Relaxed point defects in LaGaSn (P3m1)

Each is one defect in a periodic cell, named by the atoms that it adds and removes. Nearby atoms may have rearranged, and its site needn't be the most stable one. Unless it was free, the lattice is the bulk crystal's, which may come from another functional.

One La vacancy (Ga18La17Sn18), relaxed in r2SCAN:
53
Lattice="6.6928 -3.8641 -9.4364 0 7.7282 -9.4364 0 0 28.3091" pbc="T T T"
Ga 4.458 2.574 -12.425
La 4.464 0.007 -9.43
La 2.238 3.862 -9.43
Ga 4.486 2.59 -7.654
La 4.453 -0.01 -4.724
La 2.218 3.861 -4.724
Ga 2.222 -1.283 -2.969
Ga 0 2.565 -2.969
Ga 4.429 2.557 -2.995
Sn 4.461 -2.575 -2.129
Sn 0 5.151 -2.129
Sn 2.188 1.263 -2.041
La 4.467 -0.005 0.007
La 2.229 3.871 0.007
Ga 2.087 -1.205 1.53
Ga 0 2.409 1.53
Ga 4.45 2.569 1.754
Sn 4.396 -2.538 2.563
Sn 2.218 1.281 2.574
Sn 0 5.076 2.563
La 0 0 4.722
La 4.458 0.013 4.712
La 2.24 3.854 4.712
Ga 2.234 -1.29 6.447
Ga 0 2.58 6.447
Ga 4.471 2.581 6.467
Sn 4.477 -2.585 7.282
Sn 2.232 1.289 7.307
Sn 0 5.169 7.282
La 0 0 9.45
La 4.455 -0.002 9.443
La 2.226 3.859 9.443
Ga 4.606 2.659 10.967
Ga 2.206 -1.274 11.219
Ga 0 2.548 11.219
Sn 4.46 -2.575 12.029
Sn 2.297 1.326 11.999
Sn 0 5.149 12.029
La 0 0 14.11
La 4.475 -0.003 14.149
La 2.235 3.877 14.149
Ga 2.263 -1.307 15.878
Ga 0 2.614 15.878
Sn 2.216 1.279 16.718
Sn 4.505 -2.601 16.831
Sn 0 5.202 16.831
La 0 0 18.888
Ga 2.243 -1.295 20.627
Ga 0 2.59 20.627
Sn 4.474 -2.583 21.447
Sn 0 5.167 21.447
Sn 2.233 1.289 21.465
La 0 0 23.593

One Ga vacancy (Ga17La18Sn18), relaxed in r2SCAN:
53
Lattice="6.6928 -3.8641 -9.4364 0 7.7282 -9.4364 0 0 28.3091" pbc="T T T"
Ga 4.461 2.573 -12.434
La 4.448 0.008 -9.418
La 2.255 3.878 -9.423
La 0 7.712 -9.418
Ga 4.502 2.574 -7.651
La 4.465 -0.002 -4.762
La 2.232 3.865 -4.731
Ga 2.228 -1.287 -2.998
Ga 0 2.576 -2.993
Ga 4.46 2.578 -2.998
Ga 2.231 6.437 -2.998
Sn 4.47 -2.571 -2.134
Sn 2.224 1.292 -2.124
Sn 0 5.144 -2.124
La 4.45 0.007 0.008
La 2.245 3.872 0.018
La 0 7.714 0.008
Ga 2.249 -1.253 1.785
Ga 4.44 2.542 1.785
Ga 2.191 6.438 1.785
Sn 2.062 1.385 2.432
Sn 0 4.957 2.432
Sn 4.462 -2.576 2.596
La 0 0.004 4.674
La 4.418 0.026 4.658
La 2.228 3.862 4.674
La 0 7.677 4.658
Ga 0 2.576 6.4
Ga 4.465 2.577 6.439
Sn 4.471 -2.571 7.316
Sn 2.223 1.293 7.302
Sn 0 5.143 7.302
La 2.243 3.871 9.444
La 4.437 0.014 9.45
La 0 7.7 9.45
Ga 0 2.576 11.149
Ga 4.443 2.611 11.221
Ga 2.252 6.407 11.221
Sn 4.463 -2.575 12.015
Sn 2.23 1.288 12.032
Sn 0 5.152 12.032
La 4.461 0.001 14.142
La 2.275 3.89 14.094
La 0 7.727 14.142
Ga 0 2.576 15.793
Ga 2.233 -1.286 15.875
Sn 4.469 -2.572 16.749
Sn 2.222 1.293 16.752
Sn 0 5.142 16.752
Ga 0 2.576 20.569
Sn 4.63 -2.479 21.305
Sn 2.23 1.289 21.451
Sn 0 5.151 21.451

One Sn vacancy (Ga18La18Sn17), relaxed in r2SCAN:
53
Lattice="6.6928 -3.8641 -9.4364 0 7.7282 -9.4364 0 0 28.3091" pbc="T T T"
Ga 4.463 2.58 -12.53
Ga 6.686 -1.29 -12.413
Ga 2.223 6.441 -12.413
Sn 6.676 1.289 -11.555
Sn 4.451 5.142 -11.555
La 4.48 -0.048 -9.407
La 2.196 3.909 -9.407
Ga 4.454 2.575 -7.747
Sn 6.682 1.268 -6.882
Sn 4.436 5.158 -6.882
La 4.454 -0.007 -4.73
La 2.218 3.867 -4.73
La 6.679 3.86 -4.747
Ga 6.679 -1.287 -2.984
Ga 4.454 2.575 -2.992
Ga 2.222 6.433 -2.984
Sn 2.233 1.293 -2.117
Sn 6.677 1.291 -2.128
Sn 4.453 5.142 -2.128
La 0.002 0.005 0.016
La 4.439 -0.009 0.04
La 2.209 3.854 0.04
Ga 2.2 -1.12 1.906
Ga 0.127 2.471 1.906
Sn 6.503 1.394 2.417
Sn 4.455 4.941 2.417
Ga 2.338 1.354 2.499
La 0.054 0.035 4.638
La 4.407 0.027 4.625
La 2.223 3.809 4.625
La 6.688 3.865 4.67
Ga 6.674 -1.287 6.417
Ga 4.459 2.578 6.396
Ga 2.219 6.429 6.417
Sn 2.232 1.293 7.288
Sn 6.674 1.287 7.296
Sn 4.449 5.141 7.296
La 0.02 0.015 9.445
La 4.452 -0.013 9.441
La 2.211 3.867 9.441
Ga 2.262 -1.296 11.231
Ga 6.643 -1.293 11.23
Ga 0.005 2.612 11.231
Ga 4.45 2.573 11.163
Ga 2.198 6.405 11.23
Sn 2.22 1.285 12.029
La 4.458 -0.059 14.083
La 2.175 3.895 14.083
Sn 2.237 1.295 16.742
La 0.017 0.014 18.877
Sn 4.464 -2.57 21.441
Sn 2.227 1.29 21.445
Sn 0.003 5.156 21.441

One interstitial N atom (Ga16La16NSn16), relaxed in r2SCAN with the lattice free:
49
Lattice="4.4543 7.7151 0 0 -15.4303 -0.0001 0 30.8607 -19.1235" pbc="T T T"
Ga 0.002 17.988 -17.527
Ga 2.259 21.828 -17.492
Ga 0.002 25.738 -17.492
Ga 2.199 29.544 -17.492
Sn 2.26 16.684 -16.641
Sn 0.002 20.595 -16.641
Sn 2.199 24.4 -16.641
Sn 0.002 12.845 -16.471
La 0.002 15.679 -14.365
La 2.002 19.142 -14.365
La 0.002 23.132 -14.403
La 2.457 26.858 -14.365
N 0.002 17.988 -14.056
Ga 0.002 10.3 -12.686
Ga 2.206 14.117 -12.686
Ga 2.252 21.832 -12.686
Ga 0.002 17.988 -12.074
Sn 0.002 12.845 -11.733
Sn 0.002 5.249 -11.632
Sn 2.126 8.927 -11.632
Sn 2.333 16.642 -11.632
La 2.225 11.561 -9.587
La 0.002 15.411 -9.587
La 2.234 19.276 -9.587
La 0.002 7.701 -9.487
Ga 0.002 2.558 -7.853
Ga 2.249 6.404 -7.822
Ga 0.002 10.295 -7.822
Ga 2.21 14.119 -7.822
Sn 0.002 -2.586 -6.915
Sn 2.225 1.274 -6.948
Sn 0.002 5.125 -6.948
Sn 2.234 8.99 -6.948
La 0.002 -0.009 -4.817
La 2.225 3.841 -4.817
La 0.002 7.701 -4.82
La 2.234 11.556 -4.817
Ga 0.002 -5.159 -3.101
Ga 2.23 -1.299 -3.101
Ga 0.002 2.558 -3.092
Ga 2.228 6.416 -3.101
Sn 0.002 -10.298 -2.21
Sn 2.227 -6.445 -2.21
Sn 0.002 -2.586 -2.214
Sn 2.232 1.27 -2.21
La 0.002 -7.729 -0.056
La 2.225 -3.869 -0.082
La 0.002 -0.019 -0.082
La 2.234 3.846 -0.082
